Relaxed structures from a DFT study of the gas-phase reaction Hf(MeCp)2(CH3)2 + HOSiH2OSiH2OH → Hf(OSiH2OSiH2OH)(MeCp)(CH3)2 + MeCpH; second reactant: a molecular model of a pair of neighbouring silanols, surface modeled: silica, MeCpH: 1-methylcyclopentadiene

They can include metastable forms and fragments. Learned potentials proposed many of the starting structures.

An intermediate (14 C, 26 H, 1 Hf, 3 O and 2 Si atoms, singlet), relaxed in ωB97X-D3(BJ):
46
pbc="F F F"
Hf 0.237 -0.012 -1.295
C -1.509 0.339 -2.653
H -1.536 1.373 -3.042
H -2.434 0.198 -2.062
H -1.568 -0.349 -3.514
C -0.456 -2.17 -1.115
H -0.54 -2.569 -2.142
H -1.462 -2.273 -0.674
H 0.219 -2.846 -0.56
C 3.231 -1.939 -1.171
H 4.254 -2.097 -1.55
H 2.66 -2.864 -1.337
H 3.297 -1.769 -0.087
C 2.588 -0.777 -1.873
C 2.659 0.595 -1.498
H 3.191 0.993 -0.632
C 1.957 1.363 -2.463
H 1.815 2.444 -2.439
C 1.434 0.472 -3.43
H 0.83 0.745 -4.294
C 1.826 -0.843 -3.065
H 1.563 -1.76 -3.594
C -3.118 1.983 1.909
H -4.215 1.877 1.923
H -2.835 2.77 2.623
H -2.831 2.311 0.897
C -2.457 0.682 2.24
C -2.697 -0.571 1.438
H -3.764 -0.86 1.46
C -1.843 -1.606 2.12
H -1.791 -2.655 1.825
C -1.227 -1.029 3.178
H -0.572 -1.534 3.892
C -1.594 0.398 3.243
H -1.23 1.103 3.993
O -0.314 1.541 -0.139
H -2.448 -0.425 0.372
Si 0.434 2.614 0.796
H -0.506 3.36 1.663
H 1.235 3.571 -0.013
O 1.509 1.835 1.79
Si 1.887 0.273 1.982
H 1.617 -0.171 3.367
H 3.305 0.055 1.624
O 0.99 -0.683 0.944
H 0.206 -1.091 1.363

The reactants' complex (14 C, 26 H, 1 Hf, 3 O and 2 Si atoms, singlet), relaxed in ωB97X-D3(BJ):
46
pbc="F F F"
Hf -1.396 -0.161 -0.239
C -2.671 -1.852 0.536
H -3.753 -1.712 0.359
H -2.387 -2.801 0.047
H -2.539 -1.993 1.622
C 0.602 -1.067 0.35
H 0.781 -2.033 -0.152
H 1.398 -0.363 0.058
H 0.646 -1.211 1.444
C -1.535 -0.068 3.343
H -2.464 -0.634 3.501
H -0.705 -0.788 3.274
H -1.362 0.554 4.236
C -1.628 0.792 2.115
C -0.553 1.475 1.489
H 0.492 1.433 1.798
C -1.068 2.217 0.398
H -0.488 2.855 -0.269
C -2.472 2.002 0.347
H -3.165 2.443 -0.369
C -2.811 1.121 1.403
H -3.808 0.744 1.631
C 1.192 -0.042 -2.727
H 1.586 0.851 -2.222
H 1.73 -0.918 -2.339
H 1.428 0.048 -3.8
C -0.292 -0.183 -2.534
C -1.017 -1.399 -2.411
H -0.575 -2.395 -2.367
C -2.399 -1.1 -2.346
H -3.207 -1.823 -2.244
C -2.541 0.307 -2.396
H -3.481 0.857 -2.369
C -1.239 0.87 -2.514
H -1.006 1.932 -2.598
O 2.972 1.311 1.984
H 3.188 0.395 2.209
Si 3.43 1.806 0.486
H 4.46 2.866 0.589
H 2.238 2.333 -0.224
O 4.041 0.552 -0.373
Si 4.378 -1.025 -0.08
H 3.962 -1.802 -1.271
H 5.82 -1.18 0.205
O 3.586 -1.539 1.273
H 2.633 -1.674 1.144
